Relaxed structures from a DFT study of the reaction AlCl3(g) + NH2* → NH(AlCl2)* + HCl(g) (exchange with a surface group; the two bonds swap partners) at a surface Ga atom on otherwise clean GaN(10-10)

They can include metastable forms and reference structures, such as a clean host or a free molecule. Learned potentials proposed many of the starting structures, and made any amorphous part.

A slab (Ga48H19N49), relaxed in r2SCAN+rVV10 with the first 48 atoms held:
116
Lattice="12.7076 0 0 0 10.3482 0 0 0 25" pbc="T T F"
H 0 4.658 6
H 3.177 4.658 6
H 6.354 4.658 6
H 9.531 4.658 6
H 0 9.832 6
H 3.177 9.832 6
H 6.354 9.832 6
H 9.531 9.832 6
H 0 2.281 6.529
H 3.177 2.281 6.529
H 6.354 2.281 6.529
H 9.531 2.281 6.529
H 0 7.455 6.529
H 3.177 7.455 6.529
H 6.354 7.455 6.529
H 9.531 7.455 6.529
Ga 0 0 7.483
Ga 3.177 0 7.483
Ga 6.354 0 7.483
Ga 9.531 0 7.483
N 0 1.949 7.483
N 3.177 1.949 7.483
N 6.354 1.949 7.483
N 9.531 1.949 7.483
Ga 0 5.174 7.483
Ga 3.177 5.174 7.483
Ga 6.354 5.174 7.483
Ga 9.531 5.174 7.483
N 0 7.123 7.483
N 3.177 7.123 7.483
N 6.354 7.123 7.483
N 9.531 7.123 7.483
Ga 1.589 2.587 8.4
Ga 4.765 2.587 8.4
Ga 7.942 2.587 8.4
Ga 11.119 2.587 8.4
N 1.589 4.536 8.4
N 4.765 4.536 8.4
N 7.942 4.536 8.4
N 11.119 4.536 8.4
Ga 1.589 7.761 8.4
Ga 4.765 7.761 8.4
Ga 7.942 7.761 8.4
Ga 11.119 7.761 8.4
N 1.589 9.71 8.4
N 4.765 9.71 8.4
N 7.942 9.71 8.4
N 11.119 9.71 8.4
N 1.594 1.93 10.22
N 4.766 1.923 10.21
N 7.935 1.931 10.224
N 11.121 1.927 10.225
Ga 1.587 5.128 10.244
Ga 4.766 5.139 10.232
Ga 7.943 5.128 10.244
Ga 11.12 5.13 10.25
N 1.588 7.094 10.221
N 4.766 7.1 10.22
N 7.942 7.094 10.221
N 11.119 7.096 10.222
Ga 1.587 10.315 10.244
Ga 4.765 10.311 10.243
Ga 7.943 10.316 10.244
Ga 11.12 10.309 10.246
Ga 0.009 2.583 11.116
Ga 3.195 2.569 11.132
Ga 6.331 2.57 11.138
Ga 9.527 2.584 11.11
Ga 0 7.762 11.108
Ga 3.174 7.768 11.098
Ga 6.356 7.77 11.099
Ga 9.531 7.761 11.107
N 0.003 4.521 11.169
N 3.19 4.517 11.158
N 6.34 4.518 11.163
N 9.527 4.522 11.17
N 0.001 9.697 11.163
N 3.176 9.697 11.157
N 6.354 9.7 11.161
N 9.53 9.697 11.163
N 0.01 1.908 13.012
N 3.195 1.925 12.97
N 6.331 1.929 12.993
N 9.531 1.908 13.003
Ga 3.139 5.124 13.022
Ga 6.39 5.127 13.026
N 0.002 7.074 12.998
N 3.179 7.069 12.992
N 6.352 7.072 12.995
N 9.528 7.076 12.999
Ga 0.004 5.125 13.096
Ga 9.53 5.128 13.096
Ga 0.001 10.31 13.09
Ga 3.169 10.334 13.076
Ga 6.357 10.334 13.082
Ga 9.531 10.309 13.087
Ga 7.925 2.711 13.633
Ga 11.124 2.722 13.641
Ga 1.59 7.9 13.63
Ga 4.764 7.92 13.598
Ga 7.941 7.906 13.63
Ga 11.12 7.897 13.635
Ga 1.622 2.705 13.663
N 1.599 4.51 13.897
N 4.767 4.497 13.869
N 7.933 4.51 13.901
N 11.12 4.514 13.898
N 1.592 9.688 13.884
N 4.763 9.698 13.873
N 7.938 9.694 13.888
N 11.119 9.687 13.889
Ga 4.749 2.535 13.993
H 4.75 4.81 14.84
N 4.475 2.043 15.754
H 4.591 1.046 15.904
H 5 2.532 16.468

A slab (AlCl3Ga48H19N49), relaxed in r2SCAN+rVV10 with the first 48 atoms held:
120
Lattice="12.7076 0 0 0 10.3482 0 0 0 25" pbc="T T F"
H 0 4.658 6
H 3.177 4.658 6
H 6.354 4.658 6
H 9.531 4.658 6
H 0 9.832 6
H 3.177 9.832 6
H 6.354 9.832 6
H 9.531 9.832 6
H 0 2.281 6.529
H 3.177 2.281 6.529
H 6.354 2.281 6.529
H 9.531 2.281 6.529
H 0 7.455 6.529
H 3.177 7.455 6.529
H 6.354 7.455 6.529
H 9.531 7.455 6.529
Ga 0 0 7.483
Ga 3.177 0 7.483
Ga 6.354 0 7.483
Ga 9.531 0 7.483
N 0 1.949 7.483
N 3.177 1.949 7.483
N 6.354 1.949 7.483
N 9.531 1.949 7.483
Ga 0 5.174 7.483
Ga 3.177 5.174 7.483
Ga 6.354 5.174 7.483
Ga 9.531 5.174 7.483
N 0 7.123 7.483
N 3.177 7.123 7.483
N 6.354 7.123 7.483
N 9.531 7.123 7.483
Ga 1.589 2.587 8.4
Ga 4.765 2.587 8.4
Ga 7.942 2.587 8.4
Ga 11.119 2.587 8.4
N 1.589 4.536 8.4
N 4.765 4.536 8.4
N 7.942 4.536 8.4
N 11.119 4.536 8.4
Ga 1.589 7.761 8.4
Ga 4.765 7.761 8.4
Ga 7.942 7.761 8.4
Ga 11.119 7.761 8.4
N 1.589 9.71 8.4
N 4.765 9.71 8.4
N 7.942 9.71 8.4
N 11.119 9.71 8.4
N 1.595 1.927 10.221
N 4.76 1.927 10.218
N 7.938 1.93 10.222
N 11.127 1.927 10.223
Ga 1.585 5.127 10.244
Ga 4.763 5.138 10.231
Ga 7.945 5.13 10.244
Ga 11.122 5.129 10.248
N 1.59 7.094 10.221
N 4.766 7.1 10.22
N 7.94 7.095 10.223
N 11.118 7.096 10.22
Ga 1.585 10.315 10.244
Ga 4.763 10.317 10.238
Ga 7.946 10.314 10.243
Ga 11.121 10.311 10.246
Ga 0.017 2.581 11.134
Ga 3.177 2.572 11.15
Ga 6.336 2.576 11.12
Ga 9.537 2.585 11.103
Ga 3.175 7.767 11.101
Ga 6.354 7.766 11.1
Ga 9.533 7.761 11.108
Ga 12.706 7.762 11.109
N 0.001 4.519 11.16
N 3.193 4.517 11.154
N 6.341 4.522 11.165
N 9.526 4.522 11.168
N -0.001 9.697 11.162
N 3.18 9.698 11.155
N 6.352 9.698 11.157
N 9.529 9.696 11.163
N 0.014 1.909 13.008
N 3.174 1.929 12.999
N 6.348 1.923 12.985
N 9.537 1.904 12.994
Ga 3.124 5.122 13.017
Ga 6.39 5.137 13.029
N 3.193 7.07 12.993
N 6.347 7.081 13.004
N 9.526 7.078 13.002
N 12.702 7.069 12.991
Ga 0.01 5.118 13.087
Ga 9.537 5.13 13.095
Ga 0.002 10.312 13.092
Ga 3.158 10.328 13.062
Ga 6.362 10.322 13.06
Ga 9.535 10.307 13.087
Ga 7.947 2.719 13.611
Ga 11.132 2.716 13.64
Ga 1.587 7.876 13.629
Ga 4.759 7.928 13.618
Ga 7.944 7.906 13.638
Ga 11.124 7.895 13.639
Ga 1.591 2.686 13.814
Ga 4.759 2.553 13.878
N 1.597 4.525 13.88
N 4.766 4.486 13.868
N 7.933 4.512 13.896
N 11.121 4.509 13.889
N 1.594 9.663 13.86
N 4.763 9.718 13.895
N 7.936 9.698 13.89
N 11.119 9.686 13.89
H 4.729 4.782 14.847
H 4.712 0.793 15.512
N 4.771 1.806 15.709
Cl 1.55 1.879 16.084
H 5.699 1.942 16.108
Al 3.503 2.402 16.991
Cl 3.755 4.506 17.126
Cl 3.68 1.328 18.781

A slab (AlCl3Ga48H19N49), relaxed in r2SCAN+rVV10 with the first 48 atoms held:
120
Lattice="12.7076 0 0 0 10.3482 0 0 0 25" pbc="T T F"
H 0 4.658 6
H 3.177 4.658 6
H 6.354 4.658 6
H 9.531 4.658 6
H 0 9.832 6
H 3.177 9.832 6
H 6.354 9.832 6
H 9.531 9.832 6
H 0 2.281 6.529
H 3.177 2.281 6.529
H 6.354 2.281 6.529
H 9.531 2.281 6.529
H 0 7.455 6.529
H 3.177 7.455 6.529
H 6.354 7.455 6.529
H 9.531 7.455 6.529
Ga 0 0 7.483
Ga 3.177 0 7.483
Ga 6.354 0 7.483
Ga 9.531 0 7.483
N 0 1.949 7.483
N 3.177 1.949 7.483
N 6.354 1.949 7.483
N 9.531 1.949 7.483
Ga 0 5.174 7.483
Ga 3.177 5.174 7.483
Ga 6.354 5.174 7.483
Ga 9.531 5.174 7.483
N 0 7.123 7.483
N 3.177 7.123 7.483
N 6.354 7.123 7.483
N 9.531 7.123 7.483
Ga 1.589 2.587 8.4
Ga 4.765 2.587 8.4
Ga 7.942 2.587 8.4
Ga 11.119 2.587 8.4
N 1.589 4.536 8.4
N 4.765 4.536 8.4
N 7.942 4.536 8.4
N 11.119 4.536 8.4
Ga 1.589 7.761 8.4
Ga 4.765 7.761 8.4
Ga 7.942 7.761 8.4
Ga 11.119 7.761 8.4
N 1.589 9.71 8.4
N 4.765 9.71 8.4
N 7.942 9.71 8.4
N 11.119 9.71 8.4
N 1.595 1.927 10.221
N 4.759 1.927 10.218
N 7.938 1.93 10.222
N 11.127 1.927 10.223
Ga 1.585 5.127 10.244
Ga 4.763 5.138 10.231
Ga 7.945 5.13 10.244
Ga 11.122 5.129 10.248
N 1.59 7.094 10.221
N 4.767 7.1 10.22
N 7.94 7.095 10.223
N 11.118 7.096 10.22
Ga 1.585 10.315 10.244
Ga 4.763 10.316 10.238
Ga 7.946 10.314 10.243
Ga 11.121 10.311 10.246
Ga 0.017 2.581 11.134
Ga 3.177 2.572 11.15
Ga 6.336 2.576 11.12
Ga 9.537 2.584 11.103
Ga 3.175 7.766 11.101
Ga 6.354 7.766 11.1
Ga 9.533 7.761 11.108
Ga 12.706 7.762 11.109
N 0.001 4.519 11.16
N 3.193 4.517 11.155
N 6.34 4.521 11.165
N 9.526 4.522 11.168
N -0.001 9.697 11.161
N 3.18 9.698 11.156
N 6.352 9.698 11.157
N 9.529 9.696 11.163
N 0.015 1.909 13.008
N 3.174 1.928 12.999
N 6.348 1.923 12.984
N 9.537 1.904 12.994
Ga 3.125 5.122 13.018
Ga 6.39 5.137 13.029
N 3.193 7.07 12.993
N 6.347 7.081 13.004
N 9.527 7.078 13.002
N 12.702 7.069 12.991
Ga 0.011 5.118 13.087
Ga 9.537 5.13 13.095
Ga 0.002 10.312 13.092
Ga 3.158 10.328 13.062
Ga 6.362 10.321 13.06
Ga 9.535 10.307 13.087
Ga 7.947 2.719 13.61
Ga 11.133 2.716 13.64
Ga 1.587 7.876 13.63
Ga 4.759 7.927 13.619
Ga 7.944 7.906 13.638
Ga 11.124 7.895 13.639
Ga 1.591 2.686 13.814
Ga 4.759 2.552 13.878
N 1.597 4.525 13.88
N 4.767 4.484 13.869
N 7.933 4.512 13.895
N 11.121 4.509 13.889
N 1.593 9.663 13.86
N 4.763 9.717 13.894
N 7.936 9.698 13.89
N 11.119 9.686 13.89
H 4.73 4.781 14.847
H 4.713 0.787 15.504
N 4.771 1.8 15.706
Cl 1.547 1.879 16.082
H 5.7 1.934 16.105
Al 3.504 2.393 16.989
Cl 3.759 4.496 17.131
Cl 3.678 1.31 18.774

A slab (AlCl2Ga48H18N49), relaxed in r2SCAN+rVV10 with the first 48 atoms held:
118
Lattice="12.7076 0 0 0 10.3482 0 0 0 25" pbc="T T F"
H 0 4.658 6
H 3.177 4.658 6
H 6.354 4.658 6
H 9.531 4.658 6
H 0 9.832 6
H 3.177 9.832 6
H 6.354 9.832 6
H 9.531 9.832 6
H 0 2.281 6.529
H 3.177 2.281 6.529
H 6.354 2.281 6.529
H 9.531 2.281 6.529
H 0 7.455 6.529
H 3.177 7.455 6.529
H 6.354 7.455 6.529
H 9.531 7.455 6.529
Ga 0 0 7.483
Ga 3.177 0 7.483
Ga 6.354 0 7.483
Ga 9.531 0 7.483
N 0 1.949 7.483
N 3.177 1.949 7.483
N 6.354 1.949 7.483
N 9.531 1.949 7.483
Ga 0 5.174 7.483
Ga 3.177 5.174 7.483
Ga 6.354 5.174 7.483
Ga 9.531 5.174 7.483
N 0 7.123 7.483
N 3.177 7.123 7.483
N 6.354 7.123 7.483
N 9.531 7.123 7.483
Ga 1.589 2.587 8.4
Ga 4.765 2.587 8.4
Ga 7.942 2.587 8.4
Ga 11.119 2.587 8.4
N 1.589 4.536 8.4
N 4.765 4.536 8.4
N 7.942 4.536 8.4
N 11.119 4.536 8.4
Ga 1.589 7.761 8.4
Ga 4.765 7.761 8.4
Ga 7.942 7.761 8.4
Ga 11.119 7.761 8.4
N 1.589 9.71 8.4
N 4.765 9.71 8.4
N 7.942 9.71 8.4
N 11.119 9.71 8.4
N 1.571 1.923 10.198
N 4.783 1.923 10.194
N 11.127 1.934 10.242
Ga 1.576 5.136 10.229
Ga 4.776 5.142 10.224
Ga 7.948 5.127 10.244
N 1.58 7.093 10.215
N 4.775 7.098 10.217
N 7.938 7.097 10.227
N 11.124 7.094 10.228
Ga 1.581 10.311 10.238
Ga 4.77 10.314 10.237
Ga 11.118 10.313 10.25
N 7.923 1.937 10.252
Ga 11.127 5.125 10.258
Ga 7.94 10.318 10.252
Ga 3.181 2.566 11.055
Ga 9.528 2.584 11.132
N 3.181 4.516 11.125
Ga 0.003 7.763 11.122
Ga 3.175 7.763 11.08
Ga 6.353 7.782 11.114
Ga 9.532 7.761 11.114
N 3.177 9.679 11.12
Ga 0.025 2.573 11.16
Ga 6.311 2.565 11.181
N 0.021 4.517 11.192
N 6.344 4.511 11.159
N 9.531 4.523 11.172
N -0.001 9.698 11.167
N 6.35 9.716 11.178
N 9.529 9.699 11.167
N 3.194 1.877 12.801
Ga 3.149 5.152 12.942
N 9.522 1.913 13.031
Ga 6.409 5.137 13.01
N 0.019 7.068 13.021
N 3.172 7.08 12.951
N 6.347 7.079 13.006
N 9.529 7.076 13.006
Ga 3.183 10.303 13.013
N 0.042 1.911 13.063
N 6.251 1.942 13.123
Ga 0.009 5.116 13.098
Ga 9.539 5.125 13.1
Ga 0 10.307 13.096
Ga 6.334 10.333 13.118
Ga 9.528 10.31 13.096
Ga 4.747 7.897 13.647
Ga 7.94 7.907 13.642
Ga 11.125 7.888 13.648
Ga 7.905 2.709 13.673
Ga 11.137 2.709 13.682
Ga 1.607 7.905 13.665
Ga 1.723 2.514 13.826
N 4.768 4.523 13.812
N 1.632 4.482 13.909
N 7.937 4.514 13.895
N 11.13 4.509 13.893
N 1.607 9.701 13.87
N 4.742 9.687 13.886
N 7.933 9.697 13.891
N 11.118 9.68 13.887
Ga 4.546 2.596 13.955
H 4.751 4.885 14.766
N 3.078 2.706 15.389
Al 2.149 4.331 15.713
H 3.082 2.01 16.13
Cl 3.202 6.165 16.267
Cl 0.527 3.928 17.018
